Relaxed surfaces of Be2SeS (P-4m2)

Miller indices refer to the conventional cell with roughly a = 3.5 Å, c = 5.0 Å. A slab's termination, or an adsorbate's site, needn't be the most stable one. Unless it was free, the lattice is the bulk crystal's, which may come from another functional.

A (112) slab (20 Be, 10 S and 10 Se atoms), relaxed in r2SCAN with the first 16 atoms held:
40
Lattice="5.0167 0 0 0 7.0917 0 0 0 29.9514" pbc="T T F"
S 2.508 1.765 12.316
Be 1.254 3.491 12.269
Se 2.508 5.311 12.316
Be 1.254 0.04 12.364
Be 3.763 1.716 14.042
Se 0 3.537 14.089
Be 3.763 5.357 14.137
S 0 7.083 14.089
Be 1.254 7.034 15.815
Se 2.508 1.762 15.862
Be 1.254 3.583 15.91
S 2.508 5.308 15.862
S 0 3.534 17.635
Be 3.763 5.259 17.588
Se 0 7.08 17.635
Be 3.763 1.808 17.683
Se 0.075 3.573 6.816
S 0.037 7.048 6.975
Be 4.155 1.723 7.374
Be 4.041 5.348 7.424
Be 1.23 3.594 8.727
Be 1.263 7.028 8.677
Se 2.504 1.775 8.755
S 2.503 5.302 8.784
S 0.009 3.536 10.525
Be 3.774 5.26 10.516
Se 0.012 7.089 10.541
Be 3.758 1.817 10.599
Be 1.266 0.039 19.435
S 2.517 1.764 19.427
Be 1.249 3.482 19.352
Se 2.52 5.302 19.41
Be 3.739 1.705 21.225
Se 5.012 3.524 21.197
S 5.012 7.089 21.167
Be 3.771 5.362 21.274
Be 1.533 7.042 22.527
Be 1.646 3.576 22.578
S 2.545 5.343 22.977
Se 2.583 1.726 23.135
